Relaxed structures from a DFT study of RuO(CH3)F3 adsorbed on Ru(0001)

They can include metastable forms and reference structures, such as a clean host or a free molecule. Learned potentials proposed many of the starting structures, and made any amorphous part.

A slab (CF3H3ORu65), relaxed in rev-vdW-DF2 with the first 32 atoms held:
73
Lattice="10.8425 0 0 -5.4212 9.3898 0 0 0 25" pbc="T T F"
Ru 0 1.565 6
Ru 2.711 1.565 6
Ru 5.421 1.565 6
Ru 8.132 1.565 6
Ru -1.355 3.912 6
Ru 1.355 3.912 6
Ru 4.066 3.912 6
Ru 6.777 3.912 6
Ru -2.711 6.26 6
Ru 0 6.26 6
Ru 2.711 6.26 6
Ru 5.421 6.26 6
Ru -4.066 8.607 6
Ru -1.355 8.607 6
Ru 1.355 8.607 6
Ru 4.066 8.607 6
Ru 1.355 0.783 8.138
Ru 4.066 0.783 8.138
Ru 6.777 0.783 8.138
Ru 9.487 0.783 8.138
Ru 0 3.13 8.138
Ru 2.711 3.13 8.138
Ru 5.421 3.13 8.138
Ru 8.132 3.13 8.138
Ru -1.355 5.477 8.138
Ru 1.355 5.477 8.138
Ru 4.066 5.477 8.138
Ru 6.777 5.477 8.138
Ru -2.711 7.825 8.138
Ru 0 7.825 8.138
Ru 2.711 7.825 8.138
Ru 5.421 7.825 8.138
Ru 2.694 1.581 10.242
Ru -1.351 8.57 10.218
Ru 0 1.561 10.269
Ru 5.428 1.576 10.272
Ru 8.133 1.566 10.281
Ru -1.344 3.905 10.277
Ru 1.365 3.917 10.285
Ru 4.076 3.906 10.295
Ru 6.777 3.908 10.281
Ru -2.711 6.267 10.284
Ru 0.016 6.258 10.274
Ru 2.717 6.259 10.282
Ru 5.424 6.253 10.267
Ru -4.052 8.596 10.281
Ru 1.354 8.606 10.301
Ru 4.07 8.611 10.266
Ru 3.991 0.739 12.248
Ru 1.323 0.772 12.313
Ru 9.508 0.788 12.325
Ru -0.003 3.133 12.328
Ru 8.191 3.167 12.324
Ru -1.353 5.447 12.325
Ru 1.34 5.516 12.334
Ru 4.071 5.509 12.332
Ru 6.793 5.498 12.324
Ru 2.736 7.805 12.335
Ru 5.414 7.821 12.329
Ru 6.842 0.767 12.383
Ru 2.73 3.09 12.366
Ru 5.447 3.218 12.408
Ru -2.697 7.828 12.364
Ru 0.022 7.815 12.404
O -1.086 8.907 13.821
Ru 5.004 1.424 14.364
F 3.19 2.484 14.379
F 6.828 0.601 14.508
F 5.731 3.3 14.55
C 4.598 1.081 16.367
H 4.708 0.004 16.547
H 3.579 1.432 16.567
H 5.346 1.665 16.924

A slab (CF3H3ORu65), relaxed in rev-vdW-DF2 with the first 32 atoms held:
73
Lattice="10.8425 0 0 -5.4212 9.3898 0 0 0 25" pbc="T T F"
Ru 0 1.565 6
Ru 2.711 1.565 6
Ru 5.421 1.565 6
Ru 8.132 1.565 6
Ru -1.355 3.912 6
Ru 1.355 3.912 6
Ru 4.066 3.912 6
Ru 6.777 3.912 6
Ru -2.711 6.26 6
Ru 0 6.26 6
Ru 2.711 6.26 6
Ru 5.421 6.26 6
Ru -4.066 8.607 6
Ru -1.355 8.607 6
Ru 1.355 8.607 6
Ru 4.066 8.607 6
Ru 1.355 0.783 8.138
Ru 4.066 0.783 8.138
Ru 6.777 0.783 8.138
Ru 9.487 0.783 8.138
Ru 0 3.13 8.138
Ru 2.711 3.13 8.138
Ru 5.421 3.13 8.138
Ru 8.132 3.13 8.138
Ru -1.355 5.477 8.138
Ru 1.355 5.477 8.138
Ru 4.066 5.477 8.138
Ru 6.777 5.477 8.138
Ru -2.711 7.825 8.138
Ru 0 7.825 8.138
Ru 2.711 7.825 8.138
Ru 5.421 7.825 8.138
Ru -1.347 3.88 10.242
Ru -2.738 6.273 10.219
Ru 0.016 1.558 10.283
Ru 2.719 1.56 10.282
Ru 5.433 1.556 10.268
Ru 8.134 1.556 10.268
Ru 1.36 3.915 10.295
Ru 4.067 3.908 10.267
Ru 6.78 3.919 10.282
Ru 0.023 6.249 10.273
Ru 5.435 6.245 10.285
Ru 2.711 6.255 10.283
Ru -4.051 8.611 10.273
Ru -1.352 8.599 10.299
Ru 1.362 8.6 10.278
Ru 4.071 8.61 10.277
Ru -1.421 5.427 12.246
Ru 1.381 0.745 12.333
Ru 4.065 0.814 12.337
Ru 6.795 0.795 12.326
Ru 9.494 0.776 12.327
Ru 2.738 3.115 12.332
Ru 5.414 3.119 12.331
Ru 8.112 3.096 12.313
Ru 4.094 5.48 12.321
Ru 5.399 7.833 12.326
Ru 2.772 7.856 12.325
Ru -0.025 3.156 12.365
Ru 1.443 5.455 12.41
Ru 6.791 5.487 12.37
Ru -2.702 7.85 12.402
Ru 0.023 7.886 12.378
O -2.321 6.328 13.811
F -0.314 3.85 14.373
Ru -0.333 5.955 14.368
F -0.141 7.944 14.508
F 1.657 5.648 14.553
C -0.833 5.719 16.364
H -1.131 4.676 16.524
H -1.653 6.42 16.573
H 0.075 5.973 16.93

A slab (CF3H3ORu65), relaxed in rev-vdW-DF2 with the first 32 atoms held:
73
Lattice="10.8425 0 0 -5.4212 9.3898 0 0 0 25" pbc="T T F"
Ru 0 1.565 6
Ru 2.711 1.565 6
Ru 5.421 1.565 6
Ru 8.132 1.565 6
Ru -1.355 3.912 6
Ru 1.355 3.912 6
Ru 4.066 3.912 6
Ru 6.777 3.912 6
Ru -2.711 6.26 6
Ru 0 6.26 6
Ru 2.711 6.26 6
Ru 5.421 6.26 6
Ru -4.066 8.607 6
Ru -1.355 8.607 6
Ru 1.355 8.607 6
Ru 4.066 8.607 6
Ru 1.355 0.783 8.138
Ru 4.066 0.783 8.138
Ru 6.777 0.783 8.138
Ru 9.487 0.783 8.138
Ru 0 3.13 8.138
Ru 2.711 3.13 8.138
Ru 5.421 3.13 8.138
Ru 8.132 3.13 8.138
Ru -1.355 5.477 8.138
Ru 1.355 5.477 8.138
Ru 4.066 5.477 8.138
Ru 6.777 5.477 8.138
Ru -2.711 7.825 8.138
Ru 0 7.825 8.138
Ru 2.711 7.825 8.138
Ru 5.421 7.825 8.138
Ru 5.415 1.536 10.248
Ru 6.811 3.927 10.216
Ru 0.011 1.563 10.267
Ru 2.718 1.568 10.299
Ru 8.139 1.574 10.282
Ru -1.355 3.899 10.287
Ru 1.375 3.906 10.281
Ru 4.056 3.904 10.268
Ru 2.718 6.25 10.278
Ru -2.711 6.266 10.272
Ru 0.009 6.261 10.277
Ru 5.429 6.252 10.298
Ru -4.061 8.602 10.283
Ru -1.359 8.597 10.276
Ru 1.367 8.599 10.269
Ru 4.068 8.598 10.262
Ru 1.327 0.769 12.33
Ru 6.798 0.756 12.312
Ru 9.495 0.77 12.327
Ru -0.016 3.131 12.321
Ru 5.488 3.097 12.252
Ru -1.324 5.487 12.322
Ru 1.293 5.506 12.329
Ru -2.734 7.785 12.333
Ru 0.008 7.814 12.32
Ru 2.689 7.848 12.323
Ru 5.441 7.865 12.331
Ru 4.09 0.798 12.36
Ru 2.643 3.105 12.436
Ru 8.111 3.148 12.361
Ru 4.058 5.52 12.445
Ru 6.774 5.496 12.401
O 6.406 3.993 13.811
H 3.908 6.5 14.001
F 4.364 1.314 14.316
Ru 4.382 3.629 14.352
F 2.397 3.254 14.537
C 4.173 5.608 14.76
H 5.097 5.973 15.232
H 3.304 5.676 15.434
F 4.748 3.315 16.189

A slab (CF3H3ORu65), relaxed in rev-vdW-DF2 with the first 32 atoms held:
73
Lattice="10.8425 0 0 -5.4212 9.3898 0 0 0 25" pbc="T T F"
Ru 0 1.565 6
Ru 2.711 1.565 6
Ru 5.421 1.565 6
Ru 8.132 1.565 6
Ru -1.355 3.912 6
Ru 1.355 3.912 6
Ru 4.066 3.912 6
Ru 6.777 3.912 6
Ru -2.711 6.26 6
Ru 0 6.26 6
Ru 2.711 6.26 6
Ru 5.421 6.26 6
Ru -4.066 8.607 6
Ru -1.355 8.607 6
Ru 1.355 8.607 6
Ru 4.066 8.607 6
Ru 1.355 0.783 8.138
Ru 4.066 0.783 8.138
Ru 6.777 0.783 8.138
Ru 9.487 0.783 8.138
Ru 0 3.13 8.138
Ru 2.711 3.13 8.138
Ru 5.421 3.13 8.138
Ru 8.132 3.13 8.138
Ru -1.355 5.477 8.138
Ru 1.355 5.477 8.138
Ru 4.066 5.477 8.138
Ru 6.777 5.477 8.138
Ru -2.711 7.825 8.138
Ru 0 7.825 8.138
Ru 2.711 7.825 8.138
Ru 5.421 7.825 8.138
Ru 0.001 1.567 10.263
Ru 2.713 1.558 10.251
Ru 5.421 1.572 10.262
Ru 8.129 1.567 10.262
Ru -1.35 3.907 10.274
Ru 1.358 3.913 10.285
Ru 4.073 3.908 10.31
Ru 6.77 3.909 10.262
Ru -2.702 6.256 10.275
Ru 0.003 6.258 10.272
Ru 2.712 6.258 10.285
Ru 5.428 6.262 10.251
Ru -4.069 8.609 10.271
Ru -1.348 8.602 10.275
Ru 1.363 8.605 10.274
Ru 4.064 8.606 10.263
Ru 4.07 0.736 12.318
Ru 1.349 0.761 12.31
Ru 6.784 0.782 12.326
Ru 9.473 0.791 12.328
Ru -0.051 3.11 12.323
Ru 8.136 3.124 12.326
Ru -1.367 5.477 12.324
Ru 6.819 5.497 12.318
Ru -2.712 7.826 12.32
Ru -0.006 7.835 12.324
Ru 5.436 7.841 12.31
Ru 2.703 7.879 12.323
Ru 2.624 3.061 12.363
Ru 5.439 3.12 12.436
Ru 1.351 5.48 12.372
Ru 4.082 5.587 12.363
O 5.173 3.272 14.342
F 1.71 5.276 14.413
F 2.498 2.506 14.462
Ru 3.594 4.184 14.513
F 4.502 5.971 14.462
C 3.135 4.444 16.516
H 2.134 4.03 16.686
H 3.176 5.518 16.73
H 3.91 3.884 17.058

A slab (CF3H3ORu65), relaxed in rev-vdW-DF2 with the first 32 atoms held:
73
Lattice="10.8425 0 0 -5.4212 9.3898 0 0 0 25" pbc="T T F"
Ru 0 1.565 6
Ru 2.711 1.565 6
Ru 5.421 1.565 6
Ru 8.132 1.565 6
Ru -1.355 3.912 6
Ru 1.355 3.912 6
Ru 4.066 3.912 6
Ru 6.777 3.912 6
Ru -2.711 6.26 6
Ru 0 6.26 6
Ru 2.711 6.26 6
Ru 5.421 6.26 6
Ru -4.066 8.607 6
Ru -1.355 8.607 6
Ru 1.355 8.607 6
Ru 4.066 8.607 6
Ru 1.355 0.783 8.138
Ru 4.066 0.783 8.138
Ru 6.777 0.783 8.138
Ru 9.487 0.783 8.138
Ru 0 3.13 8.138
Ru 2.711 3.13 8.138
Ru 5.421 3.13 8.138
Ru 8.132 3.13 8.138
Ru -1.355 5.477 8.138
Ru 1.355 5.477 8.138
Ru 4.066 5.477 8.138
Ru 6.777 5.477 8.138
Ru -2.711 7.825 8.138
Ru 0 7.825 8.138
Ru 2.711 7.825 8.138
Ru 5.421 7.825 8.138
Ru -0.026 6.274 10.219
Ru 0.003 1.574 10.288
Ru 2.719 1.559 10.266
Ru 5.428 1.561 10.268
Ru 8.146 1.559 10.271
Ru -1.339 3.903 10.278
Ru 1.361 3.889 10.26
Ru 4.059 3.913 10.3
Ru 6.785 3.909 10.269
Ru -2.711 6.258 10.274
Ru 2.723 6.263 10.256
Ru 5.42 6.256 10.274
Ru -4.06 8.607 10.283
Ru -1.349 8.609 10.289
Ru 1.377 8.611 10.271
Ru 4.069 8.607 10.277
Ru 1.357 0.757 12.327
Ru 4.073 0.773 12.322
Ru 6.789 0.819 12.335
Ru 9.476 0.757 12.338
Ru 5.48 3.107 12.321
Ru 8.123 3.128 12.331
Ru -1.382 5.486 12.309
Ru 6.799 5.478 12.319
Ru 1.304 5.587 12.275
Ru -2.725 7.832 12.335
Ru 0.004 7.815 12.335
Ru 5.447 7.844 12.328
Ru 2.761 3.054 12.409
Ru 0.021 3.172 12.375
Ru 4.125 5.487 12.392
Ru 2.687 7.828 12.407
O 1.662 6.716 13.907
F 0.448 3.795 14.386
Ru 2.27 4.81 14.398
F 4.106 5.602 14.518
F 2.992 2.927 14.55
C 1.876 5.155 16.407
H 0.854 4.813 16.61
H 1.998 6.23 16.589
H 2.621 4.559 16.953
